Relaxed surfaces of Zr2SiAs3 (Pmn21)

Miller indices refer to the conventional cell with roughly a = 3.7 Å, b = 6.8 Å, c = 9.0 Å. A slab's termination, or an adsorbate's site, needn't be the most stable one. Unless it was free, the lattice is the bulk crystal's, which may come from another functional.

A (011) slab (12 As, 4 Si and 8 Zr atoms), relaxed in r2SCAN with the first 9 atoms held:
24
Lattice="3.6326 0 0 0 11.3677 0 0 0 25.3036" pbc="T T F"
Zr 0 3.484 10.611
Si 1.816 1.36 10.939
As 0 9.566 11.396
Zr 0 6.715 12.318
As 1.816 4.61 12.399
As 0 1.679 12.905
Zr 1.816 10.917 13.02
As 1.816 8.178 14.026
As 0 4.988 14.639
As 0 9.134 7.63
Zr 1.816 7.231 7.853
As 1.816 4.51 8.596
As 0 1.095 9.183
Zr 1.816 10.294 9.448
Si 0 5.99 9.529
As 1.816 7.615 10.433
Zr 1.816 2.823 14.778
Si 0 9.884 14.863
As 1.816 0.191 15.721
Zr 0 7.392 16.063
Si 1.816 5.148 16.343
As 0 1.94 16.746
Zr 0 10.476 17.459
As 1.816 8.599 17.813

A (011) slab (12 As, 4 Si and 8 Zr atoms), relaxed in r2SCAN with the first 15 atoms held:
24
Lattice="3.6326 0 0 0 11.3677 0 0 0 25.3036" pbc="T T F"
As 0 9.134 6.38
Zr 1.816 7.231 6.603
As 1.816 4.51 7.346
As 0 1.095 7.933
Zr 1.816 10.294 8.198
Si 0 5.99 8.279
As 1.816 7.615 9.183
Zr 0 3.484 9.361
Si 1.816 1.36 9.689
As 0 9.566 10.146
As 1.816 4.61 11.149
Zr 0 6.715 11.068
As 0 1.679 11.655
Zr 1.816 10.917 11.77
As 1.816 8.178 12.776
Zr 1.816 2.843 13.534
As 0 5.024 13.484
Si 0 9.894 13.615
As 1.816 0.206 14.465
Zr 0 7.424 14.842
Si 1.816 5.16 15.164
As 0 1.957 15.494
Zr 0 10.507 16.211
As 1.816 8.635 16.581

A (011) slab with H added as an adsorbate (24 As, 1 H, 8 Si and 16 Zr atoms), relaxed in r2SCAN with the first 30 atoms held:
49
Lattice="7.2651 0 0 0 11.3677 0 0 0 25.3036" pbc="T T F"
As 0 9.134 6.38
As 3.633 9.134 6.38
Zr 1.816 7.231 6.603
Zr 5.449 7.231 6.603
As 1.816 4.51 7.346
As 5.449 4.51 7.346
As 0 1.095 7.933
As 3.633 1.095 7.933
Zr 1.816 10.294 8.198
Zr 5.449 10.294 8.198
Si 0 5.99 8.279
Si 3.633 5.99 8.279
As 1.816 7.615 9.183
As 5.449 7.615 9.183
Zr 0 3.484 9.361
Zr 3.633 3.484 9.361
Si 1.816 1.36 9.689
Si 5.449 1.36 9.689
As 0 9.566 10.146
As 3.633 9.566 10.146
As 1.816 4.61 11.149
As 5.449 4.61 11.149
Zr 0 6.715 11.068
Zr 3.633 6.715 11.068
As 0 1.679 11.655
As 3.633 1.679 11.655
Zr 1.816 10.917 11.77
Zr 5.449 10.917 11.77
As 1.816 8.178 12.776
As 5.449 8.178 12.776
Zr 1.816 2.848 13.515
Zr 5.449 2.841 13.529
As -0.001 5.018 13.469
As 3.633 5.018 13.469
Si 0.002 9.896 13.643
Si 3.63 9.896 13.643
As 1.816 0.196 14.436
As 5.449 0.205 14.528
Zr 3.657 7.425 14.846
Zr 7.241 7.425 14.846
Si 1.816 5.139 15.147
Si 5.449 5.14 15.148
As 0.011 1.959 15.462
As 3.622 1.959 15.462
Zr 0.141 10.534 16.308
Zr 3.491 10.534 16.308
As 1.816 8.503 16.517
As 5.449 8.683 16.608
H 1.816 11.226 17.293

A (011) slab with H added as an adsorbate (24 As, 1 H, 8 Si and 16 Zr atoms), relaxed in r2SCAN with the first 32 atoms held:
49
Lattice="7.2651 0 0 0 11.3677 0 0 0 25.3036" pbc="T T F"
As 1.816 8.599 6.241
As 5.449 8.599 6.241
Zr 0 10.476 6.595
Zr 3.633 10.476 6.595
As 0 1.94 7.308
As 3.633 1.94 7.308
Si 1.816 5.148 7.711
Si 5.449 5.148 7.711
Zr 0 7.392 7.991
Zr 3.633 7.392 7.991
As 1.816 0.191 8.333
As 5.449 0.191 8.333
Si 0 9.884 9.19
Si 3.633 9.884 9.19
Zr 1.816 2.823 9.275
Zr 5.449 2.823 9.275
As 0 4.988 9.415
As 3.633 4.988 9.415
As 1.816 8.178 10.028
As 5.449 8.178 10.028
Zr 1.816 10.917 11.033
Zr 5.449 10.917 11.033
As 0 1.679 11.149
As 3.633 1.679 11.149
As 1.816 4.61 11.655
As 5.449 4.61 11.655
Zr 0 6.715 11.736
Zr 3.633 6.715 11.736
As 0 9.566 12.658
As 3.633 9.566 12.658
Si 1.816 1.36 13.114
Si 5.449 1.36 13.114
Zr 0 3.499 13.427
Zr 3.633 3.512 13.445
As 1.815 7.617 13.651
As 5.449 7.617 13.651
Si 0.001 6.009 14.493
Si 3.633 6.016 14.565
Zr 1.833 10.291 14.61
Zr 5.432 10.292 14.608
As 3.633 1.117 14.861
As 7.264 1.116 14.852
As 1.806 4.516 15.431
As 5.459 4.516 15.432
Zr 1.666 7.224 16.299
Zr 5.601 7.225 16.298
As 3.633 9.079 16.448
As 0 9.277 16.367
H 0 6.577 17.341

A (011) slab with H added as an adsorbate (24 As, 1 H, 8 Si and 16 Zr atoms), relaxed in r2SCAN with the first 30 atoms held:
49
Lattice="7.2651 0 0 0 11.3677 0 0 0 25.3036" pbc="T T F"
As 0 9.134 6.38
As 3.633 9.134 6.38
Zr 1.816 7.231 6.603
Zr 5.449 7.231 6.603
As 1.816 4.51 7.346
As 5.449 4.51 7.346
As 0 1.095 7.933
As 3.633 1.095 7.933
Zr 1.816 10.294 8.198
Zr 5.449 10.294 8.198
Si 0 5.99 8.279
Si 3.633 5.99 8.279
As 1.816 7.615 9.183
As 5.449 7.615 9.183
Zr 0 3.484 9.361
Zr 3.633 3.484 9.361
Si 1.816 1.36 9.689
Si 5.449 1.36 9.689
As 0 9.566 10.146
As 3.633 9.566 10.146
As 1.816 4.61 11.149
As 5.449 4.61 11.149
Zr 0 6.715 11.068
Zr 3.633 6.715 11.068
As 0 1.679 11.655
As 3.633 1.679 11.655
Zr 1.816 10.917 11.77
Zr 5.449 10.917 11.77
As 1.816 8.178 12.776
As 5.449 8.178 12.776
Zr 1.816 2.814 13.486
As 3.665 5.008 13.525
As 7.23 5.007 13.526
Zr 5.448 2.824 13.559
Si 3.635 9.922 13.615
Si 7.263 9.923 13.615
As 1.816 0.204 14.444
As 5.448 0.199 14.458
Zr 3.653 7.484 14.84
Zr 7.244 7.484 14.84
Si 1.815 5.365 15.089
Si 5.448 5.195 15.225
As 0.032 1.98 15.482
As 3.6 1.98 15.482
Zr 0.004 10.549 16.211
Zr 3.628 10.549 16.211
H 1.815 4.535 16.322
As 1.816 8.659 16.592
As 5.448 8.674 16.597

A (011) slab (24 As, 8 Si and 16 Zr atoms), relaxed in HSE06+D4 with the first 30 atoms held:
48
Lattice="7.2651 0 0 0 11.3677 0 0 0 25.3036" pbc="T T F"
As 0 9.134 6.38
As 3.633 9.134 6.38
Zr 1.816 7.231 6.603
Zr 5.449 7.231 6.603
As 1.816 4.51 7.346
As 5.449 4.51 7.346
As 0 1.095 7.933
As 3.633 1.095 7.933
Zr 1.816 10.294 8.198
Zr 5.449 10.294 8.198
Si 0 5.99 8.279
Si 3.633 5.99 8.279
As 1.816 7.615 9.183
As 5.449 7.615 9.183
Zr 0 3.484 9.361
Zr 3.633 3.484 9.361
Si 1.816 1.36 9.689
Si 5.449 1.36 9.689
As 0 9.566 10.146
As 3.633 9.566 10.146
As 1.816 4.61 11.149
As 5.449 4.61 11.149
Zr 0 6.715 11.068
Zr 3.633 6.715 11.068
As 0 1.679 11.655
As 3.633 1.679 11.655
Zr 1.816 10.917 11.77
Zr 5.449 10.917 11.77
As 1.816 8.178 12.776
As 5.449 8.178 12.776
As 0 5.015 13.428
As 3.633 5.015 13.428
Zr 1.816 2.85 13.488
Zr 5.449 2.85 13.488
Si 0 9.884 13.581
Si 3.633 9.884 13.581
As 1.816 0.207 14.423
As 5.449 0.207 14.423
Zr 0 7.406 14.782
Zr 3.633 7.406 14.782
Si 1.816 5.147 15.104
Si 5.449 5.147 15.104
As 0 1.943 15.416
As 3.633 1.943 15.416
Zr 0 10.509 16.156
Zr 3.633 10.509 16.156
As 1.816 8.646 16.467
As 5.449 8.646 16.467

A (011) slab with H added as an adsorbate (24 As, 1 H, 8 Si and 16 Zr atoms), relaxed in HSE06+D4 with the first 30 atoms held:
49
Lattice="7.2651 0 0 0 11.3677 0 0 0 25.3036" pbc="T T F"
As 0 9.134 6.38
As 3.633 9.134 6.38
Zr 1.816 7.231 6.603
Zr 5.449 7.231 6.603
As 1.816 4.51 7.346
As 5.449 4.51 7.346
As 0 1.095 7.933
As 3.633 1.095 7.933
Zr 1.816 10.294 8.198
Zr 5.449 10.294 8.198
Si 0 5.99 8.279
Si 3.633 5.99 8.279
As 1.816 7.615 9.183
As 5.449 7.615 9.183
Zr 0 3.484 9.361
Zr 3.633 3.484 9.361
Si 1.816 1.36 9.689
Si 5.449 1.36 9.689
As 0 9.566 10.146
As 3.633 9.566 10.146
As 1.816 4.61 11.149
As 5.449 4.61 11.149
Zr 0 6.715 11.068
Zr 3.633 6.715 11.068
As 0 1.679 11.655
As 3.633 1.679 11.655
Zr 1.816 10.917 11.77
Zr 5.449 10.917 11.77
As 1.816 8.178 12.776
As 5.449 8.178 12.776
As 3.635 5.009 13.418
As 7.262 5.009 13.418
Zr 5.449 2.845 13.484
Zr 1.816 2.854 13.466
Si 0.003 9.888 13.61
Si 3.629 9.888 13.61
As 1.816 0.207 14.392
As 5.449 0.211 14.481
Zr 3.659 7.405 14.788
Zr 7.239 7.405 14.788
Si 1.816 5.133 15.091
Si 5.449 5.132 15.091
As 0.012 1.947 15.398
As 3.621 1.947 15.398
Zr 0.143 10.533 16.243
Zr 3.49 10.533 16.243
As 1.816 8.516 16.418
As 5.449 8.693 16.506
H 1.816 11.224 17.212
